Relaxed point defects in AgCa2TaO6 (P21/m)

Each is one defect in a periodic cell, named by the atoms that it adds and removes. Nearby atoms may have rearranged, and its site needn't be the most stable one. Unless it was free, the lattice is the bulk crystal's, which may come from another functional.

One interstitial Ag atom (Ag9Ca16O48Ta8, charge +3), loosely relaxed in r2SCAN:
81
Lattice="-4.6535 7.5187 -5.758 -4.6535 -7.5187 -5.758 -11.775 0 0.1625" pbc="T T T"
Ag -15.193 0.01 -11.412
O -13.457 -0.34 -10.445
O -19.098 -0.122 -10.35
Ag -9.188 0.397 -10.181
O -11.077 0.596 -9.48
O -16.92 0.352 -9.156
Ca -10.025 -2.193 -8.984
Ca -15.934 -1.843 -8.809
O -13.332 1.882 -8.839
O -7.546 1.883 -8.679
Ta -6.98 -3.753 -8.616
Ta -12.827 -0.004 -8.564
Ta -6.98 3.766 -8.614
Ta -12.866 -3.752 -8.536
Ta -12.868 3.767 -8.533
O -12.217 -1.869 -8.381
Ta -18.586 0.046 -8.352
O -8.814 -0.402 -8.304
Ca -15.561 1.894 -8.229
O -18.223 -1.862 -8.123
Ca -9.898 2.152 -8.093
O -14.502 -0.35 -7.77
O -8.712 4.2 -7.808
O -8.695 -3.465 -7.731
O -14.572 -3.294 -7.709
O -14.592 4.005 -7.655
O -12.252 -4.082 -6.666
O -6.322 -4.117 -6.749
O -12.2 0.399 -6.685
O -12.17 3.393 -6.682
O -6.395 3.505 -6.704
O -6.446 0.315 -6.607
Ca -7.674 5.603 -6.063
O -9.84 -5.637 -5.975
Ca -7.601 -1.989 -5.975
Ca -13.555 -1.906 -6.032
Ca -13.536 5.624 -5.951
O -15.758 1.872 -5.942
O -9.811 1.879 -5.865
O -15.888 -5.68 -5.781
Ag -10.546 -3.753 -5.712
Ag -4.658 -3.764 -5.667
Ag -10.539 0.007 -5.656
Ag -4.65 0.007 -5.736
Ag -16.422 3.778 -5.641
Ag -10.535 3.769 -5.597
O -5.194 5.695 -5.53
Ca -7.543 -5.613 -5.36
O -11.271 -1.863 -5.445
O -5.317 -1.857 -5.364
Ca -7.525 1.915 -5.278
Ca -13.475 1.998 -5.33
O -11.237 5.654 -5.335
Ca -13.398 -5.589 -5.244
O -14.627 -0.298 -4.704
O -14.683 -3.493 -4.605
O -8.918 -3.373 -4.621
O -8.877 -0.38 -4.628
O -14.765 4.14 -4.552
O -8.827 4.099 -4.646
O -6.491 -3.99 -3.65
O -6.506 3.31 -3.604
O -12.384 3.48 -3.573
O -12.369 -4.183 -3.501
O -6.578 0.364 -3.541
Ca -11.181 -2.139 -3.218
O -2.856 1.875 -3.184
Ca -5.523 -1.88 -3.077
Ta -2.495 -0.03 -2.956
O -12.264 0.414 -3.009
O -8.863 1.884 -2.93
Ta -8.252 0.018 -2.745
O -13.537 -1.868 -2.623
O -7.75 -1.866 -2.47
Ca -5.148 1.86 -2.5
Ca -11.053 2.206 -2.325
O -4.163 -0.334 -2.158
O -10.002 -0.581 -1.831
Ag -11.89 -0.38 -1.129
O -1.98 0.138 -0.961
O -7.62 0.357 -0.868

One interstitial Ag atom (Ag9Ca16O48Ta8, charge +4, atomic moments summing to 0.9 μB), loosely relaxed in r2SCAN:
81
Lattice="-4.6535 7.5187 -5.758 -4.6535 -7.5187 -5.758 -11.775 0 0.1625" pbc="T T T"
Ag -15.193 0.008 -11.413
O -13.464 -0.336 -10.438
O -19.093 -0.123 -10.35
Ag -9.185 0.385 -10.18
O -11.074 0.592 -9.484
O -16.921 0.349 -9.162
Ca -10.032 -2.198 -8.977
Ca -15.927 -1.838 -8.81
O -13.325 1.883 -8.837
O -7.549 1.882 -8.673
Ta -6.98 -3.752 -8.614
Ta -12.827 -0.005 -8.558
Ta -6.979 3.767 -8.615
Ta -12.866 -3.751 -8.535
Ta -12.868 3.767 -8.533
O -12.219 -1.87 -8.378
O -8.818 -0.401 -8.321
Ta -18.579 0.045 -8.348
Ca -15.557 1.885 -8.236
O -18.227 -1.863 -8.122
Ca -9.908 2.149 -8.082
O -14.502 -0.344 -7.764
O -8.711 4.201 -7.809
O -8.693 -3.469 -7.724
O -14.576 -3.295 -7.703
O -14.591 3.998 -7.64
O -6.321 -4.121 -6.751
O -12.249 -4.089 -6.669
O -12.191 0.405 -6.688
O -12.151 3.387 -6.695
O -6.389 3.517 -6.703
O -6.446 0.31 -6.604
Ca -7.702 5.619 -6.063
O -9.849 -5.635 -5.97
Ca -7.601 -1.989 -5.961
Ca -13.555 -1.904 -6.028
O -15.768 1.873 -5.945
O -9.81 1.878 -5.856
Ca -13.524 5.629 -5.948
O -15.906 -5.69 -5.763
Ag -10.55 -3.752 -5.714
Ag -4.666 -3.762 -5.67
Ag -10.539 0.007 -5.655
Ag -4.652 0.007 -5.736
Ag -16.414 3.776 -5.641
Ag -10.53 3.768 -5.595
O -11.271 -1.863 -5.453
O -5.176 5.705 -5.548
Ca -7.557 -5.615 -5.362
O -5.309 -1.859 -5.363
Ca -7.525 1.916 -5.281
Ca -13.476 2 -5.347
O -11.231 5.652 -5.338
Ca -13.375 -5.603 -5.248
O -14.631 -0.295 -4.706
O -14.69 -3.505 -4.608
O -8.932 -3.369 -4.61
O -8.886 -0.389 -4.622
O -14.763 4.14 -4.553
O -8.829 4.105 -4.642
O -6.491 -3.983 -3.666
O -6.502 3.312 -3.609
O -12.387 3.483 -3.582
O -12.368 -4.186 -3.501
O -6.577 0.358 -3.546
Ca -11.172 -2.135 -3.227
O -2.853 1.878 -3.186
Ca -5.524 -1.87 -3.072
Ta -2.501 -0.032 -2.96
O -12.263 0.416 -2.99
O -8.858 1.886 -2.933
Ta -8.253 0.02 -2.752
O -13.532 -1.867 -2.634
O -7.755 -1.867 -2.471
Ca -5.155 1.854 -2.498
Ca -11.042 2.211 -2.333
O -4.16 -0.332 -2.149
O -10.006 -0.575 -1.826
Ag -11.894 -0.369 -1.13
O -1.986 0.14 -0.96
O -7.615 0.352 -0.873

One interstitial Ca atom (Ag8Ca17O48Ta8, charge +2), loosely relaxed in r2SCAN:
81
Lattice="-4.6535 7.5187 -5.758 -4.6535 -7.5187 -5.758 -11.775 0 0.1625" pbc="T T T"
O -13.492 -0.339 -10.499
O -19.362 -0.326 -10.406
Ca -15.19 1.885 -9.591
O -11.058 0.302 -9.402
O -17.028 0.445 -9.284
O -13.112 1.88 -8.96
Ca -10.094 -1.888 -8.879
Ca -15.919 -1.792 -8.848
O -7.468 1.881 -8.797
Ta -18.819 -0.072 -8.557
Ta -12.803 -0.019 -8.599
O -12.344 -1.886 -8.304
Ca -9.779 1.883 -8.329
O -18.152 -1.863 -8.204
O -14.625 -0.103 -7.891
O -14.625 3.872 -7.893
O -8.696 -3.39 -7.837
O -14.618 -3.329 -7.752
O -8.708 -0.389 -7.842
O -8.709 4.15 -7.841
Ca -16.701 1.877 -7.487
O -6.351 -4.086 -6.757
O -12.29 -4.073 -6.685
O -12.29 0.323 -6.685
O -6.349 0.351 -6.726
O -12.287 3.428 -6.688
O -6.347 3.407 -6.729
Ca -13.545 -1.866 -6.072
Ca -7.657 -1.867 -6.112
Ca -13.549 5.629 -6.071
Ca -7.664 5.625 -6.115
O -15.738 -5.639 -5.969
O -9.847 -5.64 -6.028
O -9.861 1.879 -6.046
Ag -10.511 -3.663 -5.873
Ag -10.568 0.011 -5.707
Ag -10.569 3.746 -5.703
Ag -16.431 -3.762 -5.627
Ag -4.687 -0.065 -5.605
Ag -4.691 3.828 -5.609
O -15.803 1.883 -5.469
Ca -7.443 -5.634 -5.383
O -11.265 -1.862 -5.394
O -5.385 -1.925 -5.41
O -11.267 5.619 -5.391
O -5.392 5.686 -5.412
Ca -13.493 -5.639 -5.312
Ca -13.445 1.873 -5.295
Ca -7.591 1.877 -5.338
O -8.838 -3.422 -4.743
O -8.846 -0.327 -4.723
O -8.848 4.083 -4.724
O -14.708 -3.431 -4.649
O -14.699 -0.414 -4.592
O -14.712 4.185 -4.585
O -6.409 -4.051 -3.656
O -12.371 0.354 -3.581
O -6.509 0.361 -3.603
O -12.373 3.415 -3.588
O -6.508 3.402 -3.608
O -12.376 -4.198 -3.529
Ca -11.266 -1.958 -3.092
Ca -5.441 -1.865 -3.121
O -2.815 1.882 -3.098
O -8.819 1.88 -3.049
Ta -14.167 -3.686 -2.799
Ta -8.151 -3.742 -2.835
Ta -8.26 0.002 -2.837
Ta -8.257 3.756 -2.837
Ta -14.072 -0.002 -2.724
Ta -14.073 3.763 -2.727
Ca -5.089 1.876 -2.623
O -7.689 -1.873 -2.54
Ca -11.066 1.882 -2.503
O -13.499 -1.894 -2.445
O -4.045 -0.368 -2.09
O -9.965 -0.433 -1.995
O -1.705 0.33 -0.996
O -7.644 0.314 -0.923
Ag -5.864 -0.094 -0.111
Ag -11.781 0.004 0.129

One interstitial Ca atom (Ag8Ca17O48Ta8, charge +1, atomic moments summing to 0.9 μB), loosely relaxed in r2SCAN:
81
Lattice="-4.6535 7.5187 -5.758 -4.6535 -7.5187 -5.758 -11.775 0 0.1625" pbc="T T T"
O -13.465 -0.35 -10.486
O -19.359 -0.333 -10.403
Ca -15.193 1.885 -9.638
O -11.053 0.308 -9.381
O -17.029 0.449 -9.287
O -13.125 1.881 -8.97
Ca -10.098 -1.883 -8.877
Ca -15.915 -1.788 -8.861
O -7.471 1.881 -8.817
Ta -18.816 -0.072 -8.554
Ta -12.811 -0.015 -8.598
O -12.346 -1.884 -8.293
Ca -9.772 1.88 -8.319
O -18.145 -1.863 -8.2
O -14.636 -0.101 -7.894
O -14.633 3.869 -7.895
O -8.698 -3.382 -7.846
O -14.631 -3.32 -7.762
O -8.705 -0.39 -7.846
O -8.706 4.151 -7.847
Ca -16.665 1.879 -7.491
O -6.357 -4.094 -6.756
O -12.306 -4.08 -6.693
O -12.298 0.34 -6.686
O -6.345 0.362 -6.742
O -12.295 3.416 -6.686
O -6.346 3.398 -6.743
Ca -13.533 -1.871 -6.068
Ca -7.664 -1.862 -6.11
Ca -13.54 5.63 -6.072
Ca -7.665 5.622 -6.111
O -15.73 -5.637 -5.967
O -9.846 -5.642 -6.043
O -9.842 1.881 -6.049
Ag -10.489 -3.642 -5.896
Ag -10.575 0.026 -5.699
Ag -10.576 3.735 -5.697
Ag -16.435 -3.763 -5.622
Ag -4.684 -0.069 -5.606
Ag -4.687 3.832 -5.607
O -15.806 1.88 -5.468
Ca -7.46 -5.634 -5.381
O -5.397 -1.932 -5.405
O -11.276 -1.829 -5.39
O -11.281 5.588 -5.384
O -5.4 5.694 -5.407
Ca -13.49 -5.638 -5.324
Ca -13.453 1.876 -5.297
Ca -7.586 1.878 -5.331
O -8.81 -3.41 -4.728
O -8.849 -0.33 -4.714
O -8.851 4.089 -4.716
O -14.706 -3.426 -4.646
O -14.691 -0.417 -4.586
O -14.699 4.184 -4.581
O -6.4 -4.064 -3.63
O -12.371 0.363 -3.568
O -6.511 0.36 -3.606
O -12.373 3.4 -3.572
O -6.512 3.403 -3.611
O -12.376 -4.2 -3.531
Ca -11.262 -1.963 -3.106
Ca -5.446 -1.871 -3.119
O -8.827 1.879 -3.06
O -2.823 1.881 -3.101
Ta -14.162 -3.687 -2.794
Ta -8.154 -3.744 -2.839
Ta -8.262 0.004 -2.822
Ta -8.262 3.754 -2.822
Ta -14.073 -0.004 -2.722
Ta -14.072 3.765 -2.724
Ca -5.1 1.878 -2.616
O -7.689 -1.875 -2.531
Ca -11.062 1.881 -2.493
O -13.493 -1.894 -2.441
O -4.047 -0.376 -2.095
O -9.978 -0.44 -2.002
O -1.71 0.338 -0.996
O -7.654 0.322 -0.932
Ag -5.839 -0.118 -0.133
Ag -11.784 0.009 0.136

One interstitial Ta atom (Ag8Ca16O48Ta9, charge +5), loosely relaxed in r2SCAN:
81
Lattice="-4.6535 7.5187 -5.758 -4.6535 -7.5187 -5.758 -11.775 0 0.1625" pbc="T T T"
Ag -15.167 0.014 -11.42
O -19.054 -0.266 -10.357
O -13.416 -0.313 -10.443
Ta -9.103 0.273 -10.254
O -10.909 0.548 -9.544
O -16.904 0.388 -9.123
O -7.756 1.799 -8.921
O -13.283 1.88 -8.857
Ca -10.113 -2.23 -8.766
Ca -15.921 -1.851 -8.807
Ta -6.971 -3.771 -8.603
Ta -7.027 3.719 -8.628
Ta -12.915 -3.775 -8.503
Ta -12.867 -0.009 -8.539
O -8.778 -0.409 -8.412
O -12.287 -1.869 -8.333
Ta -18.53 0.023 -8.312
Ca -15.535 1.91 -8.21
O -18.205 -1.855 -8.085
Ca -10.093 2.181 -7.991
O -8.733 4.138 -7.774
O -8.665 -3.48 -7.696
O -14.612 -3.314 -7.675
O -14.515 -0.314 -7.745
O -14.573 3.992 -7.624
O -6.262 -4.163 -6.781
O -12.087 0.479 -6.777
O -12.084 3.367 -6.749
O -6.393 3.611 -6.692
O -12.278 -4.103 -6.644
O -6.473 0.375 -6.604
Ca -7.762 5.626 -6.089
O -9.841 -5.632 -5.977
Ca -13.577 -1.929 -6.008
Ca -13.47 5.61 -5.978
Ca -7.603 -1.998 -5.937
O -15.801 1.942 -5.917
O -9.787 1.876 -5.788
Ag -10.569 -3.763 -5.718
Ag -4.655 -3.755 -5.654
Ag -4.663 0.058 -5.734
O -15.978 -5.768 -5.606
Ag -10.522 0.009 -5.637
Ag -10.515 3.773 -5.568
Ag -16.41 3.863 -5.587
O -11.279 -1.864 -5.494
Ca -7.543 -5.627 -5.377
O -5.287 -1.84 -5.404
Ca -13.452 2.028 -5.363
Ca -7.516 1.974 -5.262
O -11.198 5.662 -5.333
O -5.001 6.062 -5.334
Ca -13.333 -5.658 -5.223
O -14.618 -0.243 -4.763
O -14.704 -3.473 -4.6
O -8.981 -3.347 -4.598
O -8.881 -0.41 -4.619
O -14.722 4.128 -4.565
O -8.828 4.119 -4.613
O -6.514 -3.971 -3.735
O -6.584 0.366 -3.576
O -6.523 3.336 -3.566
O -12.385 3.488 -3.597
O -12.418 -4.261 -3.457
Ca -11.162 -2.195 -3.264
O -2.847 1.868 -3.179
Ca -5.517 -1.902 -3.099
O -12.249 0.362 -3.071
Ta -2.52 -0.052 -3.005
O -8.897 1.875 -2.911
Ta -8.217 -3.734 -2.799
Ta -8.249 0.017 -2.762
O -13.583 -1.911 -2.708
O -7.733 -1.864 -2.479
Ca -5.158 1.847 -2.51
Ca -11.099 2.204 -2.291
O -4.17 -0.362 -2.19
O -10.007 -0.608 -1.858
Ag -11.898 -0.39 -1.241
O -1.977 0.12 -1.023
O -7.589 0.345 -0.886

O in place of one Ag atom (Ag7Ca16O49Ta8, charge +1, atomic moments summing to 1.7 μB), loosely relaxed in r2SCAN:
80
Lattice="-4.6535 7.5187 -5.758 -4.6535 -7.5187 -5.758 -11.775 0 0.1625" pbc="T T T"
Ag -15.185 0.002 -11.424
O -13.487 -0.355 -10.412
O -19.148 -0.312 -10.359
O -11.155 0.375 -9.293
O -16.955 0.342 -9.236
Ca -10.081 -1.814 -8.91
O -7.525 1.877 -8.946
Ca -15.932 -1.908 -8.811
O -13.429 1.881 -8.803
Ta -6.977 -3.756 -8.614
Ta -12.842 -3.767 -8.547
Ta -18.768 -0.017 -8.503
Ta -12.886 0.003 -8.523
O -12.323 -1.881 -8.263
Ca -9.77 1.878 -8.29
O -18.186 -1.89 -8.163
Ca -15.657 1.916 -8.199
O -8.723 -3.372 -7.849
O -8.703 -0.361 -7.84
O -8.726 4.098 -7.809
O -14.592 -3.434 -7.687
O -14.62 -0.375 -7.705
O -14.606 4.122 -7.739
O -12.22 -4.119 -6.662
O -6.358 -4.128 -6.721
O -6.385 0.372 -6.737
O -12.278 3.422 -6.655
O -6.406 3.399 -6.746
O -12.3 0.32 -6.6
O -5.095 6.891 -6.196
Ca -7.707 -1.869 -6.121
Ca -7.84 5.585 -6.129
Ca -13.584 5.653 -6.06
O -9.793 -5.641 -5.977
O -15.575 -5.343 -6.032
Ca -13.511 -1.891 -6.043
O -9.86 1.881 -5.991
O -15.73 1.865 -5.902
Ag -4.658 -3.635 -5.758
Ag -4.71 0.006 -5.771
Ag -4.689 3.738 -5.78
Ag -10.514 -3.761 -5.663
Ag -10.545 -0.004 -5.664
Ag -10.578 3.756 -5.661
O -5.502 5.691 -5.479
O -5.455 -1.839 -5.394
O -11.273 5.645 -5.352
Ca -7.48 -5.667 -5.264
O -11.235 -1.888 -5.317
Ca -7.552 1.869 -5.319
Ca -13.361 -5.665 -5.248
Ca -13.412 1.931 -5.244
O -8.803 -3.422 -4.691
O -8.788 -0.312 -4.719
O -14.749 -3.285 -4.57
O -14.767 -0.381 -4.627
O -14.736 4.081 -4.6
O -8.887 4.11 -4.642
O -6.478 -4.132 -3.602
O -6.434 0.378 -3.606
O -6.475 3.439 -3.643
O -12.379 -4.129 -3.533
O -12.393 0.343 -3.489
O -12.378 3.374 -3.539
Ca -5.421 -1.882 -3.11
O -8.725 1.883 -3.07
Ca -11.305 -1.855 -3.019
O -2.845 1.841 -3.035
Ta -14.165 -0.076 -2.854
Ta -8.209 -3.756 -2.799
Ta -8.177 0.001 -2.809
Ta -14.111 -3.771 -2.733
O -7.65 -1.883 -2.535
Ca -10.988 1.815 -2.522
Ca -5.13 1.914 -2.512
O -13.553 -1.891 -2.429
O -9.907 -0.352 -2.042
O -4.023 -0.379 -2.006
O -7.575 0.353 -0.913
O -1.613 0.053 -0.795

O in place of one Ag atom (Ag7Ca16O49Ta8, charge +3, atomic moments summing to 1.7 μB), loosely relaxed in r2SCAN:
80
Lattice="-4.6535 7.5187 -5.758 -4.6535 -7.5187 -5.758 -11.775 0 0.1625" pbc="T T T"
Ag -15.254 -0.018 -11.402
O -19.568 -0.082 -10.606
O -13.583 -0.419 -10.364
O -11.178 0.347 -9.382
O -17.092 0.377 -9.343
O -7.547 1.879 -8.942
Ca -15.916 -1.9 -8.837
Ca -10.085 -1.834 -8.846
O -13.389 1.881 -8.821
Ta -6.983 3.755 -8.616
Ta -12.861 -3.745 -8.543
Ta -12.887 -0.012 -8.548
Ta -6.909 0.075 -8.447
O -18.242 -1.848 -8.311
Ca -15.63 1.885 -8.291
Ca -9.821 1.853 -8.308
O -12.333 -1.883 -8.239
O -8.691 -0.344 -7.876
O -8.679 -3.412 -7.837
O -8.694 4.172 -7.797
O -14.598 -3.462 -7.693
O -14.622 -0.356 -7.698
O -14.563 4.106 -7.74
O -6.336 -4.146 -6.786
O -6.35 3.287 -6.785
O -12.192 -4.108 -6.685
O -6.36 0.375 -6.671
O -12.199 3.407 -6.71
O -12.252 0.333 -6.624
Ca -7.709 -1.952 -6.109
Ca -13.488 -1.915 -6.055
Ca -13.552 5.643 -6.097
O -15.648 1.806 -6.003
O -9.813 1.889 -6.009
Ca -7.728 5.552 -6.025
O -15.637 -5.755 -5.89
O -9.868 -5.65 -5.944
Ag -10.522 -3.749 -5.659
Ag -4.655 -3.738 -5.749
Ag -10.508 0.011 -5.678
Ag -10.547 3.751 -5.677
Ag -16.409 -0.025 -5.624
Ag -16.419 3.615 -5.615
O -5.393 -1.865 -5.457
Ca -13.369 1.976 -5.354
O -11.294 5.614 -5.364
Ca -7.584 -5.596 -5.27
O -11.205 -1.865 -5.338
Ca -7.564 1.897 -5.277
O -5.458 5.334 -5.334
O -16.014 -6.928 -5.219
Ca -13.238 -5.572 -5.224
O -8.811 -3.426 -4.692
O -8.745 -0.316 -4.727
O -14.692 4.085 -4.674
O -14.711 -3.41 -4.607
O -14.767 -0.486 -4.622
O -8.885 4.101 -4.636
O -6.445 -4.093 -3.665
O -6.47 3.481 -3.671
O -12.371 -4.074 -3.538
O -6.361 0.338 -3.52
O -12.317 0.393 -3.496
O -12.339 3.374 -3.535
O -2.871 1.851 -3.269
Ca -5.405 -1.91 -3.153
O -8.666 1.88 -3.071
Ca -11.257 -1.906 -3.04
Ta -14.028 -0.018 -2.95
Ta -8.184 -3.757 -2.809
Ta -8.158 -0.015 -2.819
Ta -14.082 3.743 -2.779
O -7.625 -1.888 -2.533
Ca -10.907 1.885 -2.525
Ca -5.131 1.989 -2.492
O -13.545 -1.841 -2.422
O -9.905 -0.349 -2.045
O -4.018 -0.238 -1.858
O -2.776 0.21 -1.141
O -7.647 0.316 -0.881

O in place of one Ag atom (Ag7Ca16O49Ta8, charge -1), loosely relaxed in r2SCAN:
80
Lattice="-4.6535 7.5187 -5.758 -4.6535 -7.5187 -5.758 -11.775 0 0.1625" pbc="T T T"
Ag -15.193 0.027 -11.41
O -13.481 -0.365 -10.416
O -19.349 -0.546 -10.246
O -11.124 0.416 -9.305
O -16.956 0.367 -9.209
Ca -9.954 -1.716 -8.987
O -7.486 1.866 -8.986
Ca -15.937 -1.847 -8.812
O -13.411 1.885 -8.813
Ta -6.967 -3.753 -8.597
Ta -12.825 -3.737 -8.569
Ta -18.746 -0.05 -8.585
Ta -12.852 -0.002 -8.547
O -12.224 -1.861 -8.295
Ca -9.706 1.884 -8.334
Ca -15.643 1.883 -8.198
O -18.148 -1.911 -8.119
O -8.72 -3.34 -7.854
O -8.714 4.091 -7.876
O -14.54 -3.311 -7.778
O -8.675 -0.311 -7.757
O -14.568 -0.369 -7.706
O -14.608 4.14 -7.731
O -6.425 3.386 -6.771
O -6.339 -4.168 -6.743
O -12.217 -4.105 -6.675
O -6.417 0.325 -6.681
O -12.289 0.332 -6.603
O -12.301 3.44 -6.635
Ca -7.849 5.561 -6.183
O -5.177 6.895 -6.211
Ca -13.503 -1.876 -6.06
Ca -7.667 -1.807 -6.126
O -9.771 -5.624 -5.98
O -9.859 1.89 -6.026
Ca -13.621 5.657 -6.014
O -15.721 -5.495 -5.892
O -15.734 1.854 -5.908
Ag -4.711 -0.011 -5.769
Ag -4.703 3.734 -5.802
Ag -10.517 -3.749 -5.655
Ag -10.545 0.012 -5.662
Ag -10.58 3.756 -5.657
Ag -16.379 -3.694 -5.63
O -5.544 5.67 -5.507
O -5.423 -1.859 -5.397
Ca -7.388 -5.676 -5.282
Ca -13.51 -5.64 -5.301
O -11.241 -1.872 -5.29
Ca -7.55 1.856 -5.325
O -11.27 5.655 -5.348
Ca -13.423 1.934 -5.224
O -8.804 -3.387 -4.682
O -8.811 -0.3 -4.674
O -8.841 4.078 -4.697
O -14.665 -3.346 -4.634
O -14.731 -0.382 -4.635
O -14.744 4.04 -4.587
O -6.459 3.417 -3.685
O -6.486 -4.13 -3.573
O -6.453 0.404 -3.562
O -12.33 -4.131 -3.52
O -12.375 3.372 -3.539
O -12.385 0.37 -3.429
Ca -5.44 -1.896 -3.143
Ca -11.31 -1.822 -2.987
O -2.862 1.837 -3.032
O -8.754 1.906 -3.016
Ta -14.077 -3.787 -2.778
Ta -8.221 -3.746 -2.797
Ta -14.164 -0.076 -2.835
Ta -8.197 0.02 -2.781
O -13.555 -1.906 -2.476
O -7.656 -1.87 -2.53
Ca -5.125 1.944 -2.516
Ca -11.034 1.861 -2.347
O -4.064 -0.401 -2.05
O -9.907 -0.349 -1.981
O -1.773 0.004 -0.851
O -7.604 0.359 -0.868

O in place of one Ag atom (Ag7Ca16O49Ta8, charge -3), loosely relaxed in r2SCAN:
80
Lattice="-4.6535 7.5187 -5.758 -4.6535 -7.5187 -5.758 -11.775 0 0.1625" pbc="T T T"
Ag -15.215 0.013 -11.413
O -13.499 -0.372 -10.417
O -19.191 -0.328 -10.281
O -11.114 0.369 -9.345
O -16.904 0.404 -9.133
Ca -9.957 -1.773 -9.023
O -7.52 1.891 -8.929
Ca -15.956 -1.829 -8.809
O -13.372 1.884 -8.807
Ta -6.975 -3.751 -8.628
Ta -7.004 3.757 -8.618
Ta -12.865 -3.732 -8.531
Ta -18.72 0.004 -8.527
Ta -12.84 -0.009 -8.545
Ta -12.848 3.78 -8.533
O -12.207 -1.863 -8.292
Ca -9.727 1.852 -8.334
O -18.17 -1.89 -8.172
Ca -15.611 1.94 -8.214
O -8.726 -3.34 -7.822
O -8.695 -0.349 -7.807
O -14.601 4.127 -7.823
O -8.768 4.088 -7.807
O -14.548 -3.249 -7.74
O -14.546 -0.382 -7.728
O -6.347 -4.114 -6.753
O -12.228 -4.099 -6.651
O -6.396 0.341 -6.68
O -6.452 3.327 -6.75
O -12.26 0.327 -6.622
O -12.299 3.413 -6.639
O -16.234 6.09 -6.313
Ca -7.653 -1.822 -6.157
Ca -7.743 5.667 -6.149
O -9.79 -5.631 -5.962
Ca -13.529 -1.824 -5.983
O -15.654 1.8 -5.962
O -9.857 1.896 -6.028
Ca -13.85 5.712 -6.047
O -15.7 -5.479 -5.871
Ag -4.662 -0.013 -5.753
Ag -4.719 3.588 -5.714
Ag -10.582 3.775 -5.655
Ag -16.379 -3.683 -5.629
Ag -10.511 -3.743 -5.632
Ag -10.529 0.007 -5.643
O -5.342 5.48 -5.58
O -5.421 -1.85 -5.426
Ca -7.395 -5.631 -5.291
Ca -7.566 1.865 -5.329
O -11.321 5.657 -5.344
Ca -13.532 -5.638 -5.235
O -11.225 -1.871 -5.249
Ca -13.433 1.82 -5.168
O -8.76 -3.408 -4.702
O -8.768 -0.283 -4.717
O -8.84 4.125 -4.685
O -14.697 -3.338 -4.586
O -14.721 -0.346 -4.632
O -14.742 4.102 -4.566
O -6.459 -4.128 -3.575
O -6.495 0.478 -3.627
O -6.485 3.432 -3.64
O -12.376 -4.082 -3.474
O -12.454 0.337 -3.488
O -12.361 3.325 -3.482
Ca -5.409 -1.942 -3.192
O -2.967 1.905 -3.169
O -8.8 1.924 -3.008
Ca -11.431 -1.824 -2.909
Ta -8.181 0.031 -2.793
Ta -2.417 0.04 -2.759
O -7.629 -1.854 -2.548
Ca -5.165 1.941 -2.497
O -13.688 -1.88 -2.394
Ca -11.106 1.746 -2.296
O -4.222 -0.406 -2.125
O -9.925 -0.33 -2.109
O -1.955 0.382 -1.002
O -7.612 0.388 -0.898

O in place of one Ag atom (Ag7Ca16O49Ta8, charge +2, atomic moments summing to 0.9 μB), loosely relaxed in r2SCAN:
80
Lattice="-4.6535 7.5187 -5.758 -4.6535 -7.5187 -5.758 -11.775 0 0.1625" pbc="T T T"
Ag -15.246 -0.029 -11.409
O -20.615 0.573 -10.915
O -19.396 -0.029 -10.532
O -13.583 -0.424 -10.368
O -11.19 0.345 -9.395
O -17.05 0.386 -9.311
Ca -10.044 -1.836 -8.956
O -7.545 1.9 -8.882
Ca -15.916 -1.905 -8.832
O -13.393 1.877 -8.796
Ta -7 3.766 -8.617
Ta -12.847 -3.76 -8.547
Ta -12.887 -0.026 -8.549
Ta -6.928 0.062 -8.515
Ta -12.843 3.76 -8.55
O -18.225 -1.857 -8.312
O -12.298 -1.895 -8.273
Ca -9.814 1.823 -8.339
Ca -15.628 1.879 -8.253
O -8.697 -0.369 -7.904
O -8.682 -3.416 -7.847
O -8.71 4.186 -7.808
O -14.595 -3.461 -7.704
O -14.612 -0.385 -7.693
O -14.569 4.105 -7.729
O -6.343 -4.166 -6.781
O -12.221 -4.079 -6.657
O -6.379 0.373 -6.708
O -12.208 3.412 -6.693
O -6.395 3.367 -6.745
O -12.264 0.315 -6.621
Ca -7.706 -1.956 -6.135
Ca -13.498 -1.931 -6.057
Ca -13.61 5.7 -6.08
O -15.702 1.821 -5.96
O -9.82 1.88 -6.035
Ca -7.667 5.543 -6.026
O -15.623 -5.744 -5.892
O -9.874 -5.646 -5.943
Ag -4.646 -3.774 -5.74
Ag -10.524 -3.743 -5.653
Ag -10.508 -0.004 -5.683
Ag -10.535 3.758 -5.685
Ag -16.436 -0.031 -5.636
Ag -16.439 3.683 -5.62
O -5.399 -1.889 -5.472
O -5.378 5.472 -5.461
Ca -13.399 1.985 -5.361
O -11.309 5.612 -5.361
Ca -7.589 -5.604 -5.258
O -11.221 -1.866 -5.294
Ca -7.567 1.892 -5.293
Ca -13.246 -5.588 -5.212
O -8.8 -3.438 -4.692
O -8.738 -0.32 -4.737
O -14.709 4.112 -4.652
O -8.858 4.088 -4.652
O -14.706 -3.417 -4.601
O -14.776 -0.473 -4.635
O -6.452 -4.104 -3.643
O -6.474 3.414 -3.646
O -12.37 -4.088 -3.497
O -6.359 0.321 -3.53
O -12.32 0.392 -3.489
O -12.339 3.36 -3.537
O -2.873 1.857 -3.282
Ca -5.426 -1.921 -3.163
O -8.693 1.87 -3.076
Ca -11.289 -1.912 -2.997
Ta -14.037 -0.011 -2.958
Ta -8.161 -0.013 -2.822
Ta -14.076 3.745 -2.775
O -7.634 -1.893 -2.532
Ca -10.916 1.876 -2.477
Ca -5.125 1.968 -2.49
O -13.571 -1.831 -2.437
O -9.899 -0.382 -2.057
O -4.033 -0.205 -1.877
O -2.779 0.21 -1.15
O -7.627 0.333 -0.895
